Relaxed surfaces of LiTaO3 (R3c)

Miller indices refer to the conventional cell with roughly a = 5.1 Å, c = 13.7 Å. A slab's termination, or an adsorbate's site, needn't be the most stable one. Unless it was free, the lattice is the bulk crystal's, which may come from another functional.

A (11-20) slab (8 Li, 24 O and 8 Ta atoms), relaxed in r2SCAN+rVV10:
40
Lattice="5.4566 0 0 0.6604 7.4505 0 0 0 25.8665" pbc="T T F"
O 4.736 3.573 7.813
O 4.96 7.044 8.16
O 2.479 1.825 8.363
Ta 3.309 3.573 8.858
O 2.776 5.506 8.936
Li 0.514 2.147 8.968
Ta 3.478 7.449 9.039
Li 0.787 5.954 9.056
O 0.844 0.29 9.956
O 4.355 3.056 10.299
O 1.686 3.262 10.44
O 3.543 0.311 10.733
O 5.618 5.549 10.97
Ta 0.006 0.017 11.611
Li 3.144 2.175 11.609
Ta 5.781 3.741 11.617
Li 3.698 5.88 11.848
O 5.454 1.792 12.29
O 3.967 4.106 12.649
O 2.142 6.848 12.639
O 1.239 4.106 13.218
O 4.87 6.848 13.228
O 2.726 1.792 13.576
Li 0.97 5.88 14.018
Ta 3.052 3.741 14.249
Ta 2.735 0.017 14.256
Li 0.416 2.175 14.257
O 2.889 5.549 14.896
O 0.815 0.311 15.134
O 4.415 3.262 15.427
O 1.627 3.056 15.568
O 3.572 0.29 15.911
Li 3.516 5.954 16.811
Ta 0.75 7.449 16.828
Li 3.242 2.147 16.898
O 5.504 5.506 16.93
Ta 0.581 3.573 17.009
O 5.208 1.825 17.504
O 2.231 7.044 17.707
O 2.008 3.573 18.053

A (11-20) slab (12 Li, 36 O and 12 Ta atoms), relaxed in r2SCAN+rVV10 with the first 24 atoms held:
60
Lattice="5.4566 0 0 0.6604 7.4505 0 0 0 30.9823" pbc="T T F"
O 3.954 4.065 12.566
O 2.166 6.843 12.65
O 4.895 6.843 13.217
O 1.226 4.065 13.301
O 2.691 1.79 13.561
Li 0.541 2.105 14.212
Ta 3.05 3.72 14.212
Li 0.871 5.83 14.212
Ta 3.38 7.445 14.212
O 3.021 5.515 14.863
O 0.896 0.34 15.124
O 4.564 3.117 15.208
O 1.836 3.117 15.775
O 3.624 0.34 15.859
O 5.749 5.515 16.119
Li 3.27 2.105 16.77
Ta 5.778 3.72 16.77
Li 3.6 5.83 16.77
Ta 6.108 7.445 16.77
O 5.419 1.79 17.421
O 3.954 4.065 17.682
O 2.166 6.843 17.766
O 4.895 6.843 18.332
O 1.226 4.065 18.417
O 4.686 3.597 7.728
O 4.968 7.042 8.164
O 2.48 1.824 8.393
Ta 3.339 3.566 8.858
Li 0.532 2.096 9.026
O 2.795 5.496 8.967
Li 0.809 5.966 9.064
Ta 3.489 7.44 9.051
O 0.855 0.268 9.964
O 4.472 3.024 10.235
O 1.772 3.251 10.523
O 3.564 0.291 10.741
O 5.66 5.522 10.982
Li 3.217 2.194 11.605
Ta 0.358 3.718 11.638
Ta 0.679 7.44 11.629
Li 3.717 5.855 11.822
O 5.466 1.775 12.285
O 2.738 1.775 18.697
Li 0.989 5.855 19.16
Ta 3.086 3.718 19.344
Li 0.489 2.194 19.377
Ta 3.407 7.44 19.354
O 2.931 5.522 20
O 0.835 0.291 20.241
O 4.501 3.251 20.459
O 1.744 3.024 20.748
O 3.583 0.268 21.018
Li 3.537 5.966 21.919
Ta 0.761 7.44 21.931
Li 3.261 2.096 21.957
O 5.524 5.496 22.015
Ta 0.61 3.566 22.124
O 5.208 1.824 22.589
O 2.239 7.042 22.818
O 1.958 3.597 23.255
